Relaxed structures: Im-3m Nb(100) on P-6m2 NbN(10-10)

4 cells of Nb(100) on 5 of NbN(10-10), with [010] along [1-21-6]; the film is strained by +0.1% and −2.5% in the plane and +1.7% along its normal. The learned potential PET-MAD placed the film on the substrate, for up to three pairs of terminations. DFT then relaxed up to 6 Å on each side of the interface, with the rest of the substrate held and the rest of the film rigid, and the same atoms of each slab alone.

The interface (N25Nb53), relaxed in r2SCAN+rVV10:
78
Lattice="-5.7455 2.9481 0 -2.8728 -5.8961 0 0 0 35.84" pbc="T T F"
Nb -5.746 -2.95 6.526
Nb -2.873 -2.95 6.526
Nb -5.746 -0.002 6.526
Nb -2.873 -0.002 6.526
Nb 0 -0.002 6.526
N -4.311 -4.425 7.369
N -7.184 -1.477 7.369
N -4.311 -1.477 7.369
N -1.439 -1.477 7.369
N -4.311 1.471 7.369
Nb -2.874 -4.423 9.053
Nb -5.747 -1.475 9.053
Nb -2.874 -1.475 9.053
Nb -5.747 1.473 9.053
Nb -2.874 1.473 9.053
N -7.185 -2.949 9.914
N -4.312 -2.949 9.914
N -1.439 -2.949 9.914
N -4.312 -0.001 9.914
N -1.439 -0.001 9.914
Nb -5.745 -2.948 11.617
Nb -2.873 -2.948 11.617
Nb -5.745 0 11.617
Nb -2.873 0 11.617
Nb 0 0 11.617
N -4.309 -4.422 12.468
N -7.182 -1.474 12.468
N -4.309 -1.474 12.468
N -1.436 -1.474 12.468
N -4.309 1.474 12.468
Nb -2.872 -4.425 14.177
Nb -5.746 -1.478 14.171
Nb -2.873 -1.47 14.171
Nb -5.747 1.477 14.177
Nb -2.873 1.474 14.171
N -7.191 -2.954 15.029
N -4.301 -2.941 15.02
N -1.436 -2.948 15.011
N -4.318 -0.007 15.02
N -1.428 0.007 15.029
Nb -5.737 -2.962 16.727
Nb -2.863 -2.93 16.724
Nb -5.756 -0.017 16.724
Nb -2.881 0.015 16.727
Nb 0 0.001 16.775
N -4.276 -4.394 17.443
N -7.151 -1.506 17.435
N -1.467 -1.441 17.436
N -4.343 1.448 17.443
N -4.309 -1.474 17.549
Nb -6.4 -1.764 19.338
Nb -2.22 -1.18 19.338
Nb -3.992 -3.674 19.359
Nb -4.629 0.73 19.359
Nb -2.874 -5.891 21.051
Nb -5.747 -4.417 21.193
Nb -1.437 -2.943 21.196
Nb -4.31 -1.469 21.272
Nb -3.626 -3.711 22.829
Nb -6.495 -2.162 22.814
Nb -2.123 -0.768 22.814
Nb -4.992 0.78 22.827
Nb -2.871 -5.884 24.466
Nb -5.744 -4.41 24.466
Nb -1.434 -2.936 24.466
Nb -4.307 -1.462 24.466
Nb -3.589 -3.673 26.15
Nb -6.461 -2.199 26.15
Nb -2.152 -0.725 26.15
Nb -5.025 0.749 26.15
Nb -2.873 -5.888 27.825
Nb -5.746 -4.413 27.825
Nb -1.436 -2.939 27.825
Nb -4.309 -1.465 27.825
Nb -3.593 -3.682 29.33
Nb -6.465 -2.208 29.33
Nb -2.156 -0.734 29.33
Nb -5.029 0.74 29.33

The strained slab of Im-3m Nb(100) alone (Nb28), relaxed in r2SCAN+rVV10:
28
Lattice="-5.7455 2.9481 0 -2.8728 -5.8961 0 0 0 23.04" pbc="T T F"
Nb -3.601 -3.661 6.666
Nb -6.48 -2.185 6.666
Nb -2.164 -0.704 6.666
Nb -5.039 0.767 6.666
Nb -2.882 -5.862 8.165
Nb -5.755 -4.388 8.162
Nb -1.446 -2.914 8.161
Nb -4.318 -1.44 8.159
Nb -3.598 -3.646 9.814
Nb -6.471 -2.173 9.814
Nb -2.162 -0.699 9.813
Nb -5.035 0.774 9.813
Nb -2.878 -5.856 11.518
Nb -5.751 -4.382 11.518
Nb -1.442 -2.908 11.518
Nb -4.315 -1.434 11.518
Nb -3.596 -3.645 13.202
Nb -6.469 -2.171 13.202
Nb -2.16 -0.697 13.202
Nb -5.033 0.777 13.202
Nb -2.88 -5.859 14.877
Nb -5.753 -4.385 14.877
Nb -1.444 -2.911 14.877
Nb -4.317 -1.437 14.877
Nb -3.6 -3.654 16.381
Nb -6.473 -2.18 16.381
Nb -2.164 -0.706 16.381
Nb -5.037 0.768 16.381
